Relaxed point defects in YSc2N3 (P-3m1)

Each is one defect in a periodic cell, named by the atoms that it adds and removes. Nearby atoms may have rearranged, and its site needn't be the most stable one. Unless it was free, the lattice is the bulk crystal's, which may come from another functional.

One interstitial C atom (CN27Sc18Y9, charge -1, atomic moments summing to 0.7 μB), loosely relaxed in r2SCAN:
55
Lattice="4.9171 -2.8389 -8.0285 0 5.6778 -8.0285 4.9171 2.8389 8.0285" pbc="T T T"
C 4.737 2.948 -12.051
N 5.801 2.327 -11.633
Sc 3.18 3.844 -10.766
Sc 4.8 0.826 -10.735
Sc 6.593 3.946 -10.74
N 4.898 -0.975 -9.466
N 3.248 1.881 -9.458
N 1.634 4.734 -9.461
N 4.911 4.765 -9.455
N 8.208 4.763 -9.465
N 6.607 1.86 -9.309
Y 4.92 2.836 -8.054
Y 6.551 -0.003 -8.025
Y 8.193 2.844 -8.026
N 4.899 0.945 -6.591
N 3.287 3.778 -6.615
N 6.549 3.803 -6.592
Sc 1.721 4.686 -5.41
Sc 4.87 -0.861 -5.331
Sc 3.258 1.897 -5.294
Sc 6.552 1.893 -5.295
Sc 4.904 4.747 -5.291
Sc 8.096 4.729 -5.33
N 1.664 2.7 -4.055
N 3.409 5.727 -4.062
N 3.244 0.019 -4.031
N 6.552 0.048 -4.027
N 4.898 2.849 -4.019
N 8.155 2.823 -4.026
N 6.523 5.696 -4.031
Sc 1.622 0.959 -2.759
Sc 4.896 6.631 -2.757
Sc 4.89 0.982 -2.741
Sc 8.169 0.959 -2.743
Sc 3.199 3.828 -2.739
Sc 6.512 3.791 -2.742
N 3.266 1.901 -1.467
N 6.528 1.91 -1.459
N 4.904 4.738 -1.466
Y 3.274 0.011 -0.027
Y 6.536 0.022 -0.006
Y 9.821 0.007 0.009
Y 8.167 2.844 -0.007
Y 4.89 2.852 -0.016
Y 6.545 5.678 -0.027
N 4.91 0.971 1.418
N 8.156 0.969 1.427
N 3.275 3.787 1.447
N 6.53 3.777 1.417
N 1.639 0.933 1.457
N 4.929 6.627 1.456
Sc 3.29 1.892 2.715
Sc 6.533 1.908 2.717
Sc 4.924 4.722 2.715
N 4.901 2.846 4.005

One interstitial C atom (CN27Sc18Y9, charge +1, atomic moments summing to 0.7 μB), loosely relaxed in r2SCAN:
55
Lattice="4.9171 -2.8389 -8.0285 0 5.6778 -8.0285 4.9171 2.8389 8.0285" pbc="T T T"
Y 4.909 2.853 -16.014
N 5.425 2.602 -12.299
C 4.454 3.076 -11.754
Sc 4.922 0.888 -10.747
Sc 6.669 3.845 -10.715
Sc 3.014 3.946 -10.634
N 4.908 -0.925 -9.487
N 6.564 1.9 -9.499
N 4.908 4.736 -9.488
N 8.178 4.729 -9.481
N 3.228 1.875 -9.419
N 1.555 4.77 -9.406
Y 4.921 2.824 -8.08
N 4.922 0.926 -6.575
N 3.351 3.756 -6.646
N 6.571 3.789 -6.579
Sc 1.877 4.573 -5.42
Sc 8.091 4.665 -5.351
Sc 4.923 -0.886 -5.321
Sc 3.298 1.843 -5.287
Sc 6.554 1.878 -5.293
Sc 4.946 4.722 -5.293
N 6.552 -0.013 -4.019
N 3.228 0.052 -3.997
N 1.674 2.804 -4.035
N 4.934 2.829 -4.02
N 8.198 2.851 -4.016
N 3.324 5.666 -4.03
N 6.514 5.692 -3.998
Sc 4.911 0.95 -2.729
Sc 1.617 0.996 -2.745
Sc 8.197 0.963 -2.739
Sc 3.303 3.773 -2.74
Sc 6.558 3.788 -2.721
Sc 4.883 6.631 -2.738
N 3.282 1.907 -1.452
N 6.558 1.886 -1.447
N 4.904 4.727 -1.444
Y 3.289 0.037 0.002
Y 6.549 0.017 -0.002
Y 1.647 2.837 -0.003
Y 4.92 2.835 -0.004
Y 8.185 2.837 -0.002
Y 6.534 5.646 -0.002
Y 3.289 5.664 0
N 4.925 0.945 1.439
N 1.674 0.961 1.405
N 3.278 3.788 1.442
N 8.191 0.932 1.477
N 6.55 3.772 1.45
N 4.922 6.614 1.453
Sc 3.28 1.895 2.715
Sc 6.541 1.903 2.734
Sc 4.918 4.722 2.72
N 4.899 2.846 4.016

One interstitial C atom (CN27Sc18Y9, charge +3, atomic moments summing to 0.7 μB), loosely relaxed in r2SCAN:
55
Lattice="4.9171 -2.8389 -8.0285 0 5.6778 -8.0285 4.9171 2.8389 8.0285" pbc="T T T"
Y 4.903 2.835 -16.009
N 5.302 2.945 -12.232
Sc 4.951 0.897 -10.739
Sc 3.239 3.845 -10.724
Sc 6.556 3.931 -10.638
N 3.318 1.927 -9.548
N 1.641 4.727 -9.481
N 4.946 -0.932 -9.447
N 6.556 1.864 -9.448
N 4.904 4.761 -9.439
N 8.215 4.761 -9.443
Y 3.28 0.007 -8.035
Y 6.556 0.037 -8.02
Y 4.927 2.84 -8.047
Y 3.29 5.674 -8.002
N 4.927 0.946 -6.566
N 3.3 3.712 -6.635
N 6.553 3.831 -6.555
Sc 1.649 4.207 -5.448
Sc 4.833 -0.795 -5.271
Sc 3.307 1.828 -5.305
Sc 6.557 1.914 -5.27
Sc 4.939 4.707 -5.344
Sc 8.179 4.707 -5.337
C 1.635 6.145 -4.841
N 2.871 5.755 -4.201
N 3.284 -0.003 -4.002
N 6.554 0.124 -3.951
N 1.641 2.736 -3.981
N 4.888 2.892 -4.015
N 8.231 2.89 -4.02
N 6.561 5.707 -4.017
Sc 6.557 3.82 -2.773
Sc 1.64 0.955 -2.712
Sc 4.931 1.003 -2.705
Sc 8.179 0.995 -2.702
Sc 3.244 3.751 -2.723
Sc 4.963 6.693 -2.695
N 4.883 4.762 -1.511
N 3.255 1.899 -1.413
N 6.56 1.927 -1.432
Y 6.56 5.606 -0.08
Y 6.559 0.047 0.037
Y 4.918 2.848 -0.016
Y 3.279 5.674 -0.019
N 6.557 3.783 1.433
N 4.894 6.566 1.393
N 4.893 0.959 1.465
N 8.212 0.967 1.456
N 3.269 3.783 1.465
N 1.639 0.831 1.801
Sc 6.557 1.895 2.737
Sc 3.365 2.033 2.749
Sc 4.891 4.663 2.73
N 4.915 2.834 4.027

One interstitial Fe atom (FeN27Sc18Y9, charge +2, atomic moments summing to 3.7 μB), loosely relaxed in r2SCAN:
55
Lattice="4.9171 -2.8389 -8.0285 0 5.6778 -8.0285 4.9171 2.8389 8.0285" pbc="T T T"
Fe 5.089 2.919 -13.848
N 4.891 2.826 -12.004
Sc 4.906 0.92 -10.774
Sc 3.257 3.765 -10.77
Sc 6.553 3.765 -10.792
N 4.9 -0.94 -9.534
N 3.266 1.873 -9.494
N 6.555 1.868 -9.485
N 1.646 4.7 -9.525
N 4.907 4.723 -9.489
N 8.159 4.701 -9.549
Y 4.91 2.824 -8.088
Y 3.274 5.658 -8.058
Y 6.543 5.657 -8.054
N 4.901 0.985 -6.598
N 3.312 3.738 -6.599
N 6.525 3.756 -6.597
Sc 3.28 1.879 -5.31
Sc 6.555 1.896 -5.306
Sc 7.968 4.59 -5.279
Sc 4.932 4.706 -5.31
Sc 4.845 -0.585 -5.222
Sc 1.938 4.47 -5.223
N 3.248 0.033 -4.011
N 6.537 0.024 -4.03
N 1.661 2.781 -4.011
N 4.911 2.825 -4.005
N 8.166 2.813 -4.032
N 3.3 5.634 -4.026
N 6.527 5.649 -4.032
Sc 1.642 0.938 -2.787
Sc 8.152 0.946 -2.799
Sc 4.905 6.572 -2.8
Sc 4.91 0.982 -2.682
Sc 3.316 3.745 -2.684
Sc 6.523 3.756 -2.703
N 3.273 1.879 -1.438
N 6.549 1.878 -1.444
N 4.91 4.713 -1.443
Y 1.624 2.822 -0.026
Y 4.907 2.822 0.026
Y 8.19 2.817 -0.012
Y 3.263 5.659 -0.027
Y 6.545 5.66 -0.019
N 1.647 0.938 1.408
N 4.913 0.925 1.432
N 8.244 0.897 1.432
N 3.263 3.779 1.429
N 6.548 3.769 1.431
N 4.908 6.664 1.437
Sc 3.275 1.882 2.708
Sc 6.536 1.875 2.715
Sc 4.902 4.708 2.711
N 4.908 2.817 3.975
Y 4.878 2.807 7.728

One interstitial Fe atom (FeN27Sc18Y9, charge +4, atomic moments summing to 3.7 μB), loosely relaxed in r2SCAN:
55
Lattice="4.9171 -2.8389 -8.0285 0 5.6778 -8.0285 4.9171 2.8389 8.0285" pbc="T T T"
Fe 4.928 2.836 -13.966
N 4.935 2.828 -12.115
Sc 6.588 3.795 -10.751
Sc 4.929 0.922 -10.75
Sc 3.253 3.803 -10.744
N 4.921 -0.901 -9.527
N 3.277 1.91 -9.466
N 6.559 1.896 -9.456
N 1.685 4.714 -9.512
N 4.905 4.733 -9.467
N 8.161 4.716 -9.525
Y 4.92 2.842 -8.056
Y 3.289 0.014 -8.021
Y 6.552 0.018 -8.018
Y 1.651 2.838 -8.021
Y 8.188 2.84 -8.018
Y 3.295 5.676 -8.017
Y 6.549 5.676 -8.015
N 4.915 0.983 -6.554
N 3.305 3.772 -6.555
N 6.531 3.775 -6.557
Sc 3.296 1.905 -5.282
Sc 6.547 1.902 -5.287
Sc 4.919 4.717 -5.289
Sc 4.917 -0.587 -5.166
Sc 1.954 4.554 -5.165
Sc 7.884 4.558 -5.155
N 3.274 0.029 -3.994
N 6.56 0.037 -3.989
N 1.669 2.822 -3.981
N 4.92 2.847 -3.963
N 8.173 2.819 -3.995
N 3.315 5.668 -3.981
N 6.528 5.678 -3.996
Sc 1.69 0.983 -2.78
Sc 8.139 0.983 -2.769
Sc 4.913 6.57 -2.768
Sc 3.328 3.761 -2.651
Sc 4.919 1.005 -2.647
Sc 6.512 3.762 -2.644
N 3.271 1.89 -1.401
N 6.564 1.893 -1.411
N 4.923 4.741 -1.404
Y 4.918 2.842 0.064
N 8.316 0.884 1.441
N 1.549 0.904 1.504
N 4.919 0.948 1.471
N 3.275 3.793 1.469
N 6.565 3.792 1.462
N 4.916 6.732 1.504
Sc 3.297 1.915 2.764
Sc 6.523 1.921 2.775
Sc 4.916 4.707 2.765
N 4.926 2.838 3.991
Y 4.921 2.847 7.618

One interstitial Fe atom (FeN27Sc18Y9, atomic moments summing to 2 μB), loosely relaxed in r2SCAN:
55
Lattice="4.9171 -2.8389 -8.0285 0 5.6778 -8.0285 4.9171 2.8389 8.0285" pbc="T T T"
Fe 5.254 3.007 -14.162
N 4.877 2.825 -12.048
Sc 4.896 0.946 -10.756
Sc 3.274 3.771 -10.753
Sc 6.535 3.769 -10.779
N 4.892 -0.919 -9.517
N 3.268 1.888 -9.464
N 6.542 1.887 -9.48
N 1.651 4.704 -9.514
N 4.903 4.722 -9.475
N 8.12 4.689 -9.548
Y 6.534 -0.004 -8.025
Y 4.901 2.838 -8.043
Y 8.176 2.831 -8.025
Y 3.253 5.667 -8.015
Y 6.537 5.666 -8.028
N 4.895 0.98 -6.57
N 3.299 3.75 -6.57
N 6.529 3.772 -6.581
Sc 3.277 1.892 -5.294
Sc 6.548 1.925 -5.297
Sc 4.94 4.712 -5.296
Sc 8.119 4.69 -5.277
Sc 4.852 -0.678 -5.162
Sc 1.849 4.525 -5.151
N 3.245 0.039 -3.983
N 6.544 0.045 -4.002
N 1.654 2.783 -3.979
N 4.919 2.839 -3.993
N 8.164 2.823 -4.01
N 3.308 5.645 -3.997
N 6.531 5.658 -4.011
Sc 1.641 0.946 -2.77
Sc 8.141 0.965 -2.793
Sc 4.911 6.576 -2.797
Sc 4.906 0.983 -2.664
Sc 3.31 3.759 -2.662
Sc 6.544 3.781 -2.697
N 3.283 1.895 -1.431
N 6.54 1.895 -1.428
N 4.913 4.721 -1.428
Y 4.913 2.84 0.031
Y 8.193 2.818 0.018
Y 6.535 5.692 0.022
N 4.934 0.942 1.445
N 8.18 0.911 1.446
N 1.831 1.082 1.397
N 3.282 3.807 1.44
N 6.551 3.777 1.452
N 4.871 6.617 1.451
Sc 3.28 1.898 2.716
Sc 6.545 1.88 2.721
Sc 4.895 4.73 2.717
N 4.907 2.834 4.012
Y 4.835 2.792 7.664

One interstitial Fe atom (FeN27Sc18Y9, charge -2), loosely relaxed in r2SCAN:
55
Lattice="4.9171 -2.8389 -8.0285 0 5.6778 -8.0285 4.9171 2.8389 8.0285" pbc="T T T"
Fe 5.547 2.496 -13.756
N 4.752 2.93 -12.026
Sc 4.906 0.958 -10.821
Sc 3.264 3.796 -10.785
Sc 6.535 3.79 -10.822
N 4.875 -0.898 -9.516
N 3.234 1.903 -9.477
N 6.546 1.9 -9.545
N 8.134 4.742 -9.523
N 1.59 4.755 -9.467
N 4.888 4.761 -9.485
Y 4.913 2.841 -8.088
Y 6.523 0.015 -8.046
Y 1.61 2.91 -8.002
Y 8.168 2.861 -8.045
Y 3.2 5.667 -7.999
N 4.897 0.977 -6.605
N 3.398 3.709 -6.629
N 6.518 3.793 -6.607
Sc 4.873 -0.873 -5.317
Sc 3.334 1.796 -5.306
Sc 6.542 1.899 -5.307
Sc 5.031 4.732 -5.302
Sc 8.122 4.735 -5.316
Sc 2.218 4.392 -5.074
N 3.24 0.026 -4.007
N 6.538 0.021 -4.032
N 4.938 2.826 -4.005
N 8.17 2.845 -4.032
N 6.515 5.699 -4.014
N 1.678 2.729 -3.947
N 3.396 5.689 -3.946
Sc 1.613 0.949 -2.758
Sc 8.174 0.957 -2.769
Sc 4.899 6.642 -2.761
Sc 4.898 0.947 -2.704
Sc 6.55 3.796 -2.713
Sc 3.35 3.744 -2.621
N 6.536 1.906 -1.454
N 3.3 1.907 -1.425
N 4.916 4.708 -1.421
Y 9.768 0.038 -0.111
Y 6.516 0.012 -0.032
Y 4.903 2.843 0.044
Y 8.164 2.865 -0.032
N 8.061 1.021 1.393
N 1.531 1.09 1.357
N 3.273 3.791 1.446
N 4.743 6.638 1.37
N 4.874 0.939 1.46
N 6.539 3.818 1.457
Sc 3.228 1.908 2.718
Sc 6.534 1.907 2.701
Sc 4.884 4.766 2.717
N 4.877 2.858 4.014

One interstitial Fe atom (FeN27Sc18Y9, charge -1, atomic moments summing to 1 μB), loosely relaxed in r2SCAN:
55
Lattice="4.9171 -2.8389 -8.0285 0 5.6778 -8.0285 4.9171 2.8389 8.0285" pbc="T T T"
Fe 5.535 2.481 -13.747
N 4.747 2.936 -12.016
Sc 4.908 0.96 -10.821
Sc 3.265 3.794 -10.781
Sc 6.537 3.788 -10.82
N 4.871 -0.905 -9.515
N 3.236 1.901 -9.474
N 6.55 1.895 -9.537
N 8.136 4.75 -9.517
N 1.589 4.757 -9.458
N 4.889 4.762 -9.477
Y 4.914 2.839 -8.092
Y 6.526 0.013 -8.045
Y 1.616 2.885 -8.017
Y 8.168 2.855 -8.046
Y 3.224 5.671 -8.014
N 3.375 3.729 -6.651
N 4.898 0.978 -6.596
N 6.521 3.787 -6.597
Sc 4.865 -0.868 -5.308
Sc 3.329 1.794 -5.301
Sc 6.538 1.902 -5.308
Sc 5.027 4.738 -5.303
Sc 8.099 4.742 -5.309
Sc 2.229 4.393 -5.065
N 3.243 0.024 -4.011
N 6.536 0.014 -4.032
N 4.928 2.834 -4.004
N 8.172 2.849 -4.033
N 6.516 5.697 -4.015
N 1.674 2.731 -3.943
N 3.392 5.697 -3.939
Sc 1.621 0.945 -2.763
Sc 8.161 0.967 -2.781
Sc 4.908 6.641 -2.764
Sc 4.908 0.95 -2.714
Sc 6.552 3.791 -2.716
Sc 3.353 3.743 -2.62
N 6.531 1.907 -1.457
N 3.293 1.904 -1.415
N 4.915 4.713 -1.416
Y 9.749 0.05 -0.145
Y 6.52 0.011 -0.029
Y 4.907 2.846 0.045
Y 8.169 2.864 -0.029
N 8.069 1.017 1.396
N 1.531 1.055 1.357
N 3.262 3.795 1.446
N 4.771 6.657 1.362
N 4.877 0.944 1.458
N 6.539 3.819 1.459
Sc 3.237 1.906 2.72
Sc 6.53 1.907 2.701
Sc 4.887 4.758 2.718
N 4.877 2.861 4.005

One interstitial Fe atom (FeN27Sc18Y9, charge +1, atomic moments summing to 2.8 μB), loosely relaxed in r2SCAN:
55
Lattice="4.9171 -2.8389 -8.0285 0 5.6778 -8.0285 4.9171 2.8389 8.0285" pbc="T T T"
Fe 4.679 2.69 -13.682
N 4.986 2.859 -11.887
Sc 4.925 0.942 -10.789
Sc 3.288 3.778 -10.791
Sc 6.577 3.782 -10.763
N 4.923 -0.938 -9.532
N 3.266 1.871 -9.499
N 6.582 1.875 -9.48
N 1.661 4.715 -9.527
N 4.922 4.74 -9.488
N 8.194 4.717 -9.517
Y 4.915 2.825 -8.09
Y 6.564 5.668 -8.053
N 4.919 0.965 -6.615
N 6.476 3.731 -6.641
N 3.306 3.762 -6.611
Sc 4.973 -0.705 -5.295
Sc 6.535 1.842 -5.314
Sc 3.279 1.881 -5.313
Sc 1.883 4.636 -5.292
Sc 4.867 4.718 -5.314
Sc 7.765 4.482 -5.231
N 3.287 0.012 -4.04
N 6.572 0.024 -4.035
N 1.667 2.823 -4.037
N 4.912 2.824 -4.018
N 8.154 2.782 -4.023
N 3.315 5.66 -4.032
N 6.495 5.654 -4.017
Sc 1.656 0.944 -2.794
Sc 8.194 0.942 -2.779
Sc 4.922 6.611 -2.78
Sc 4.913 0.96 -2.712
Sc 6.503 3.746 -2.683
Sc 3.3 3.756 -2.711
N 3.286 1.884 -1.464
N 6.549 1.881 -1.449
N 4.918 4.71 -1.447
Y 3.281 -0.005 -0.035
Y 1.645 2.829 -0.035
Y 4.918 2.829 0.017
Y 8.2 2.824 -0.036
Y 3.286 5.676 -0.024
Y 6.558 5.668 -0.035
N 1.619 0.931 1.415
N 4.913 0.936 1.426
N 8.211 0.936 1.407
N 3.277 3.772 1.428
N 6.562 3.778 1.425
N 4.938 6.628 1.4
Sc 3.293 1.89 2.703
Sc 6.567 1.882 2.705
Sc 4.923 4.732 2.705
N 4.923 2.83 3.984
Y 4.946 2.841 7.84

One interstitial Fe atom (FeN72Sc48Y24, charge +3, atomic moments summing to 4.5 μB), relaxed in r2SCAN:
145
Lattice="4.9171 8.5168 -8.0285 4.9171 8.5168 8.0285 9.8343 -5.6778 -8.0285" pbc="T T T"
N 13.179 3.747 -14.593
Sc 11.442 4.749 -13.306
Sc 12.781 1.702 -13.208
Sc 14.75 5.116 -13.208
N 14.75 2.84 -12.065
N 13.074 -0.035 -12.029
N 11.424 2.824 -12.028
N 13.1 5.727 -12.027
N 16.402 5.727 -12.03
Sc 9.819 3.784 -10.755
Sc 11.467 6.637 -10.755
Sc 11.413 0.912 -10.699
Sc 13.097 3.794 -10.749
Sc 14.75 6.694 -10.699
N 11.461 -0.951 -9.458
N 9.827 1.887 -9.467
N 13.112 1.893 -9.488
N 8.188 4.734 -9.47
N 11.481 4.727 -9.484
N 14.751 4.732 -9.487
N 9.829 7.576 -9.469
N 13.113 7.579 -9.466
N 16.389 7.584 -9.457
Y 11.468 -2.832 -8.039
Y 9.823 0.012 -8.017
Y 8.189 2.839 -8.031
Y 11.476 2.839 -8.028
Y 6.565 5.676 -8.045
Y 9.847 5.67 -8.041
Y 13.114 5.675 -8.028
Y 8.2 8.51 -8.045
Y 11.47 8.521 -8.031
Y 14.736 8.52 -8.017
Y 18.021 8.517 -8.039
N 9.835 -1.847 -6.576
N 8.184 0.954 -6.578
N 11.48 0.951 -6.583
N 6.545 3.797 -6.588
N 9.835 3.78 -6.587
N 13.114 3.784 -6.595
N 8.235 6.601 -6.585
N 11.478 6.625 -6.587
N 14.75 6.615 -6.583
N 4.918 6.7 -6.571
N 6.492 9.425 -6.571
N 16.35 9.44 -6.574
N 9.818 9.466 -6.588
N 13.1 9.469 -6.578
Fe 4.919 8.517 -5.93
Sc 8.153 -0.868 -5.286
Sc 11.513 -0.872 -5.293
Sc 6.547 1.901 -5.3
Sc 9.841 1.897 -5.292
Sc 13.125 1.905 -5.317
Sc 4.919 4.701 -5.286
Sc 8.242 4.663 -5.291
Sc 11.473 4.732 -5.309
Sc 14.747 4.715 -5.317
Sc 16.347 7.498 -5.293
Sc 9.916 7.564 -5.291
Sc 13.113 7.562 -5.292
Sc 8.221 10.423 -5.286
Sc 11.462 10.413 -5.3
Sc 14.663 10.407 -5.286
Sc 6.889 7.377 -5.185
N 4.925 -2.843 -4.019
N 6.55 0.016 -4.012
N 9.835 0.027 -4.003
N 8.203 2.84 -4.012
N 11.476 2.848 -4.019
N 4.917 2.853 -4.021
N 6.589 5.646 -4.004
N 9.854 5.666 -4.004
N 13.106 5.671 -4.019
N 8.239 8.503 -4.005
N 11.476 8.509 -4.012
N 14.727 8.502 -4.003
N 9.822 11.348 -4.022
N 13.095 11.353 -4.012
Sc 13.069 3.81 -2.807
Sc 4.924 0.95 -2.736
Sc 8.194 0.968 -2.723
Sc 11.464 0.961 -2.733
Sc 3.279 3.779 -2.73
Sc 6.562 3.778 -2.724
Sc 9.842 3.784 -2.722
Sc 4.92 6.605 -2.722
Sc 8.255 6.589 -2.67
Sc 11.478 6.618 -2.722
Sc 14.735 6.625 -2.734
Sc 6.573 9.47 -2.722
Sc 9.843 9.461 -2.724
Sc 13.094 9.453 -2.724
Sc 8.201 12.305 -2.73
Sc 11.473 12.293 -2.736
N 13.084 1.875 -1.489
N 4.916 4.742 -1.457
N 14.752 4.764 -1.489
N 6.553 7.573 -1.462
N 8.186 10.406 -1.458
N 3.268 1.891 -1.44
N 6.558 1.899 -1.446
N 9.844 1.903 -1.429
N 8.206 4.735 -1.437
N 11.489 4.722 -1.428
N 9.837 7.56 -1.438
N 13.107 7.557 -1.428
N 11.468 10.405 -1.446
N 9.83 13.257 -1.44
Y 4.913 2.838 -0.006
Y 8.192 2.844 0.002
Y 11.47 2.834 -0.005
Y 3.281 5.679 -0.003
Y 6.558 5.679 -0.001
Y 9.845 5.672 0.021
Y 13.115 5.683 -0.005
Y 4.92 8.515 -0.017
Y 8.195 8.514 -0.001
Y 11.467 8.517 0.002
Y 6.557 11.352 -0.003
Y 9.833 11.359 -0.006
N 3.274 3.773 1.437
N 6.554 3.787 1.44
N 4.918 6.622 1.432
N 8.194 6.625 1.443
N 6.559 9.462 1.432
N 9.831 9.465 1.441
N 8.201 12.312 1.438
N 9.847 3.784 1.451
N 11.48 6.613 1.451
Sc 4.925 4.723 2.707
Sc 8.183 4.737 2.727
Sc 6.557 7.57 2.706
Sc 9.823 7.578 2.727
Sc 8.207 10.406 2.707
N 3.288 5.679 4.003
N 6.553 5.668 4.002
N 4.92 8.514 3.993
N 8.202 8.524 4.003
N 6.559 11.346 4.004
Sc 4.919 6.574 5.214
Sc 6.601 9.486 5.214
Sc 8.202 6.62 5.281
N 6.589 7.551 6.533
Y 4.92 8.515 7.627
